Relaxed surfaces of BeGeAs2 (I-42d)

Miller indices refer to the conventional cell with roughly a = 5.4 Å, c = 10.8 Å. A slab's termination, or an adsorbate's site, needn't be the most stable one. Unless it was free, the lattice is the bulk crystal's, which may come from another functional.

A (110) slab (12 As, 6 Be and 6 Ge atoms), relaxed in r2SCAN+rVV10:
24
Lattice="6.6139 0 0 -2.2331 6.2255 0 0 0 23.6342" pbc="T T F"
As 2.054 5.409 6.826
As 0.003 2.43 6.865
Ge 6.324 0.108 7.451
Be 1.984 3.306 7.497
As 3.293 2.188 8.865
Be 1.203 6.166 8.859
Ge -1.064 3.081 8.95
As -0.95 5.501 9.05
As 2.308 5.482 10.719
Ge 2.258 3.055 10.896
Be -2.169 6.196 10.868
As -0.021 2.211 10.98
As -1.137 5.324 12.654
Ge 1.141 6.168 12.738
Be -1.053 3.084 12.766
As 3.424 2.369 12.915
As 0.167 2.388 14.584
Ge -2.18 6.194 14.684
Be 2.32 3.053 14.775
As 2.177 5.301 14.769
Be 3.1 0.193 16.137
Ge 5.207 3.221 16.183
As 3.17 2.296 16.808
As -1.114 5.542 16.769

A (112) slab (16 As, 8 Be and 8 Ge atoms), relaxed in r2SCAN+rVV10 with the first 16 atoms held:
32
Lattice="6.6139 0 0 0 7.6124 0 0 0 24.1059" pbc="T T F"
As 4.497 3.697 10.063
As 1.19 5.819 10.063
As 4.371 0.109 10.242
As 1.064 1.794 10.242
Be 2.233 0 10.93
Be 5.54 1.903 10.93
Ge 2.233 3.806 10.93
Ge 5.54 5.709 10.93
As 5.614 2.012 13.176
As 2.307 7.503 13.176
As 2.181 3.916 13.354
As 5.488 5.6 13.354
Ge 0.043 0 14.043
Ge 3.35 1.903 14.043
Be 0.043 3.806 14.043
Be 3.35 5.709 14.043
As 3.326 1.959 6.786
As 0.019 7.557 6.786
As 6.525 3.922 7.436
As 3.218 5.594 7.436
Be 4.365 3.721 7.729
Be 1.058 5.794 7.729
Ge 4.431 0.039 7.782
Ge 1.124 1.864 7.782
As 0.087 3.796 16.311
As 3.394 5.719 16.311
As 0.039 0.047 16.485
As 3.346 1.856 16.485
Be 1.154 1.935 16.652
Be 4.461 7.58 16.652
Ge 4.517 3.83 17.443
Ge 1.21 5.686 17.443

A (102) slab (24 As, 12 Be and 12 Ge atoms), relaxed in r2SCAN+rVV10:
48
Lattice="5.3828 0 0 0 15.2618 0 0 0 23.6578" pbc="T T F"
As 1.291 3.888 6.832
As 1.396 7.615 6.82
As 1.238 11.305 6.837
As 1.202 15.225 6.863
Be 2.42 5.761 7.43
Be 2.405 9.488 7.436
Ge 2.428 1.897 7.505
Ge 2.381 13.207 7.478
Ge 0.138 7.642 8.839
As 4.135 9.652 8.815
Be 0.124 11.44 8.885
Be 0.068 15.247 8.931
Ge 0.068 3.866 8.965
As 3.965 5.766 8.979
As 4.276 13.336 8.961
As 4.16 1.802 9.125
As 1.423 0.103 10.742
As 1.268 11.438 10.845
Be 2.746 1.918 10.921
As 1.574 3.832 10.882
Be 2.773 5.744 10.898
As 1.399 7.531 10.947
Ge 2.782 9.525 10.85
Ge 2.769 13.347 10.9
As 4.09 5.851 12.711
Be 0.054 11.464 12.736
Ge 0.078 0.035 12.758
As 3.96 1.944 12.813
Ge 0.091 3.857 12.808
Be 0.082 7.638 12.759
As 4.265 9.549 12.776
As 4.114 13.279 12.916
As 1.469 11.58 14.533
As 1.584 0.046 14.697
As 1.273 7.616 14.679
Ge 2.759 9.516 14.693
Be 2.76 13.396 14.727
Be 2.815 1.942 14.773
As 1.444 3.73 14.843
Ge 2.829 5.74 14.819
Ge 5.072 0.175 16.18
Be 5.097 3.894 16.222
Be 5.111 7.621 16.228
Ge 5.12 11.485 16.153
As 3.929 2.077 16.821
As 4.087 5.767 16.837
As 3.982 9.494 16.826
As 3.893 13.419 16.795

A (100) slab (16 As, 8 Be and 8 Ge atoms), relaxed in r2SCAN+rVV10:
32
Lattice="5.3828 0 0 0 10.8179 0 0 0 24.9749" pbc="T T F"
As 0.64 1.099 7.027
As 4.368 10.025 7.061
Ge 2.561 0.171 8.455
Ge 4.925 2.899 8.501
Be 5.071 8.576 8.619
Be 3.32 4.684 8.83
As 4.113 6.702 9.498
As 1.462 3.889 9.732
As 1.26 9.446 9.812
As 3.922 1.369 10.089
Ge 0.119 5.385 11.095
Ge 2.743 8.043 11.094
Be 5.324 10.793 11.13
Be 2.615 2.684 11.238
As 1.267 1.32 12.362
As 3.897 4.049 12.476
As 4.177 9.458 12.499
As 1.425 6.729 12.613
Be 0.076 8.093 13.736
Be 2.75 5.384 13.845
Ge 5.332 2.634 13.88
Ge 2.573 10.794 13.88
As 4.153 6.778 14.886
As 1.431 4.037 15.163
As 1.229 9.298 15.242
As 3.961 1.293 15.477
Be 4.754 10.093 16.145
Be 3.003 3.167 16.356
Ge 0.13 5.58 16.519
Ge 3.149 8.308 16.474
As 3.706 4.616 17.914
As 2.052 6.507 17.948

A (116) slab (28 As, 14 Be and 14 Ge atoms), relaxed in r2SCAN+rVV10 with the first 24 atoms held:
56
Lattice="7.6124 0 0 0 12.6349 0 0 0 24.1307" pbc="T T F"
Be 0 5.755 10.209
Ge 3.806 5.755 10.209
Be 1.903 12.073 10.209
Ge 5.709 12.073 10.209
As 5.6 1.835 10.569
As 3.916 8.153 10.569
As 2.012 1.638 10.663
As 7.503 7.955 10.663
Ge 0 2.316 11.838
Be 3.806 2.316 11.838
Ge 1.903 8.633 11.838
Be 5.709 8.633 11.838
As 0.109 4.713 12.199
As 1.794 11.031 12.199
As 3.697 4.516 12.292
As 5.819 10.833 12.292
Be 1.903 5.193 13.468
Ge 5.709 5.193 13.468
Be 0 11.511 13.468
Ge 3.806 11.511 13.468
As 3.916 1.273 13.828
As 5.6 7.591 13.828
As 7.503 1.076 13.922
As 2.012 7.393 13.922
As 7.513 2.441 7.112
As 2.003 8.759 7.112
As 3.844 2.534 7.169
As 5.672 8.851 7.169
Ge 4.699 0.377 7.397
Ge 4.816 6.695 7.397
Be 7.01 0.4 7.5
Be 2.505 6.717 7.5
Ge 1.821 2.784 8.481
Be 5.757 2.849 8.478
Ge 0.082 9.101 8.481
Be 3.758 9.166 8.478
As 5.819 5.108 8.989
As 1.786 5.217 8.961
As 3.696 11.425 8.989
As 0.117 11.534 8.961
Be 5.648 1.613 15.12
Be 3.868 7.93 15.12
Ge 1.953 1.69 15.18
Ge 7.562 8.007 15.18
As 5.824 3.81 15.549
As 1.792 4.176 15.544
As 3.691 10.128 15.549
As 0.111 10.493 15.544
Ge 3.912 4.981 16.374
Be 7.487 4.973 16.361
Be 2.028 11.29 16.361
Ge 5.603 11.299 16.374
As 5.002 0.742 17.25
As 4.514 7.06 17.25
As 2.504 0.586 17.309
As 7.012 6.903 17.309

A (111) slab (24 As, 12 Be and 12 Ge atoms), relaxed in r2SCAN+rVV10 with the first 19 atoms held:
48
Lattice="7.6124 0 0 -3.8062 11.468 0 0 0 24.3257" pbc="T T F"
Be 0 6.366 10.195
Ge 3.806 6.366 10.195
As 3.916 1.944 10.54
As -0.109 1.871 10.747
Ge 1.903 3.183 11.092
Be 5.709 3.183 11.092
As -2.012 10.229 11.438
As 2.012 10.156 11.644
Be 0 0 11.99
Ge 3.806 0 11.99
As 0.109 7.046 12.336
As 3.697 6.973 12.542
Ge -1.903 8.285 12.888
Be 1.903 8.285 12.888
As 5.6 3.863 13.233
As 2.012 3.79 13.44
Ge 0 5.102 13.785
Be 3.806 5.102 13.785
As 0.109 0.68 14.131
As 0.085 3.104 6.843
As 3.701 3.067 6.831
As 1.831 11.393 7.693
Be 1.927 3.936 7.813
Ge 5.637 3.92 7.767
Be 3.921 1.284 8.314
As 2.076 0.022 8.35
Ge -0.024 1.193 8.37
As 3.86 8.215 8.628
As -0.128 8.281 9.164
Be -1.975 9.493 9.223
Ge 1.913 9.537 9.248
As 1.792 5.129 9.653
As 5.814 5.062 9.867
As 3.657 0.649 14.328
Ge 5.718 1.909 14.669
Be 1.859 1.964 14.745
As 1.865 8.951 15.079
Be 0.003 10.073 15.134
As -1.906 8.976 15.254
Ge 3.731 10.378 15.853
As 3.77 5.851 15.98
Be -1.933 6.895 16.002
As -0.077 5.746 16.139
Be -0.01 3.642 16.802
Ge 3.708 3.621 16.809
Ge 1.825 7.174 16.797
As 1.769 2.344 17.036
As 5.76 2.371 17.047

A (114) slab (20 As, 10 Be and 10 Ge atoms), relaxed in r2SCAN+rVV10 with the first 16 atoms held:
40
Lattice="7.6124 0 0 3.8062 9.3384 0 0 0 23.9474" pbc="T T F"
Ge 3.806 6.266 10.32
Be 7.612 6.266 10.32
As 3.916 8.69 10.257
As 7.503 8.511 10.384
Be 1.903 0.045 11.423
Ge 5.709 0.045 11.423
As 5.6 2.469 11.359
As 2.012 2.291 11.486
Be 3.806 3.163 12.525
Ge 7.612 3.163 12.525
As 7.722 5.587 12.462
As 3.697 5.409 12.588
Ge 5.709 6.281 13.627
Be 9.515 6.281 13.627
As 5.6 8.705 13.564
As 9.625 8.526 13.691
As 9.588 8.759 6.731
As 5.72 8.879 6.796
Ge 4.838 6.812 7.396
Be 10.16 6.836 7.48
As 3.905 2.466 7.875
Be 11.378 9.294 8.016
Ge 3.913 0.036 8.093
As 7.461 2.114 8.545
Ge 1.975 3.118 9.133
Be 5.618 3.209 9.128
As 9.394 5.572 9.143
As 5.829 5.477 9.21
As 3.737 2.465 14.675
Be 0.051 0.049 14.751
Ge 3.762 0.036 14.778
As 7.585 2.321 14.83
Be 5.657 3.205 15.328
As 9.382 5.625 15.826
As 5.792 5.322 15.926
Ge 1.896 3.085 16.274
Ge 3.847 6.645 16.459
Be 7.493 6.608 16.464
As 4.515 8.82 16.998
As 7.007 8.66 17.071

A (211) slab (20 As, 10 Be and 10 Ge atoms), relaxed in r2SCAN+rVV10 with the first 15 atoms held:
40
Lattice="6.6139 0 0 0.0427 10.0842 0 0 0 25.4902" pbc="T T F"
As 2.285 2.042 10.836
Ge 3.35 7.929 11.062
As 1.086 8.691 11.491
Ge 2.233 4.328 11.65
As 6.583 5.173 11.876
Be 1.117 0.728 12.237
As 5.592 1.407 12.396
Be 0.043 7.211 12.824
As 4.518 7.807 13.186
Ge 5.54 3.61 13.412
As 3.276 4.372 13.841
Ge 4.424 0.009 13.999
As 2.16 0.854 14.226
Be 3.35 6.493 14.587
As 1.212 7.172 14.745
Ge 4.662 3.764 6.968
As 2.204 3.704 7.059
As 0.993 0.004 7.525
As 6.518 6.347 8.187
Be 2.967 9.633 8.211
Be 1.876 5.458 8.406
Ge 1.157 2.214 8.668
As 5.468 2.886 9.106
Ge 0.145 8.502 9.206
As 4.533 9.493 9.629
Be 5.608 5.052 9.819
As 3.422 5.729 10.022
Be 4.417 1.498 10.487
Be 2.293 2.877 15.244
As 0.133 3.46 15.592
Ge 1.17 9.326 15.841
As 5.415 0.081 16.251
Ge 0.175 5.775 16.35
Be 5.169 2.293 16.592
As 4.557 6.602 16.565
Be 4.105 8.633 17.149
As 3.186 2.71 17.435
Ge 3.166 5.03 17.621
As 2.101 8.803 18.067
As 1.362 6.42 18.445

A (213) slab (24 As, 12 Be and 12 Ge atoms), relaxed in r2SCAN+rVV10 with the first 19 atoms held:
48
Lattice="6.6139 0 0 2.1904 11.8353 0 0 0 26.1054" pbc="T T F"
As 1.064 0.274 10.954
Be 4.424 10.198 11.147
As 4.497 2.158 11.282
Be 5.54 0.199 11.647
As 1.19 4.205 11.84
Ge 2.233 2.035 12.148
As 4.371 5.994 12.513
Ge 5.54 3.871 12.649
As 7.678 7.619 12.956
Be 2.233 5.707 13.149
As 4.497 9.502 13.284
Be 5.54 7.543 13.65
As 7.804 11.549 13.842
Ge 2.233 9.379 14.15
As 2.181 1.503 14.515
Ge 5.54 11.215 14.651
As 5.488 3.128 14.958
Be 6.657 1.216 15.151
As 2.307 5.011 15.286
As 2.368 11.001 7.188
As 5.742 8.694 7.335
As 3.463 1.137 7.655
Be 3.704 9.384 8.007
Ge 6.734 10.812 8.191
Ge 1.23 0.869 8.54
As 3.281 4.747 8.722
As 6.56 2.916 8.846
Be 4.356 2.746 8.994
As 6.497 6.925 9.069
Be 1.266 4.52 9.559
As 3.305 8.598 9.976
Ge 4.326 6.398 10.104
As 6.555 10.516 10.592
Ge 7.631 8.391 10.668
Be 3.321 3.059 15.616
As 5.52 7.055 15.825
Ge 6.668 4.941 16.083
As 2.222 8.704 16.639
Be 6.636 8.674 16.769
Ge 3.411 6.457 16.932
As 5.522 10.576 17.033
Be 3.343 10.513 17.242
As 6.523 0.527 17.376
As 3.282 2.625 17.898
Ge 0.934 2.512 18.182
Be 4.253 4.577 18.19
As 6.48 4.636 18.518
Ge 4.339 0.394 18.65

A (101) slab (24 As, 12 Be and 12 Ge atoms), relaxed in r2SCAN+rVV10 with the first 24 atoms held:
48
Lattice="6.6139 0 0 -2.2331 9.8339 0 0 0 28.9599" pbc="T T F"
Be 4.424 0.976 11.167
Be 0 5.893 11.167
As 3.255 2.8 11.769
As -1.169 7.717 11.769
Be 1.117 2.449 12.372
Be 3.307 7.366 12.372
As 0.074 4.387 12.835
As 2.264 9.304 12.835
Ge 4.424 3.922 13.576
Ge 0 8.839 13.576
As 1.19 1.112 14.179
As 3.381 6.029 14.179
Ge 5.54 0.478 14.781
Ge 1.117 5.395 14.781
As 4.371 2.472 15.522
As -0.052 7.389 15.522
Be 2.233 1.952 15.986
Be 4.424 6.869 15.986
As 1.064 3.776 16.588
As 3.255 8.693 16.588
Be 5.54 3.425 17.191
Be 1.117 8.342 17.191
As 2.307 0.446 17.655
As 4.497 5.363 17.655
As 1.272 6.314 7.105
As 2.073 4.051 7.819
As 4.554 8.407 7.896
Be -0.746 6.618 7.973
Ge 2.321 7.824 8.774
Ge 0.217 3.176 9.088
As 3.493 0.175 9.212
As 5.423 5.035 9.385
Ge -0.949 9.279 9.868
Ge 3.173 4.479 10.032
As 0.003 1.407 10.671
As 2.114 6.476 10.78
Ge 2.245 4.856 18.431
Ge -2.155 9.808 18.404
As 5.564 2.049 18.967
As 1.093 6.987 19.039
Ge 3.47 0.982 19.721
Ge -1.219 6.421 19.686
Be 2.2 8.521 20.16
As 2.213 3.149 20.354
Be -0.036 3.284 20.484
As 4.388 8.543 20.476
Be 3.89 4.135 21.208
As -0.877 4.988 21.649
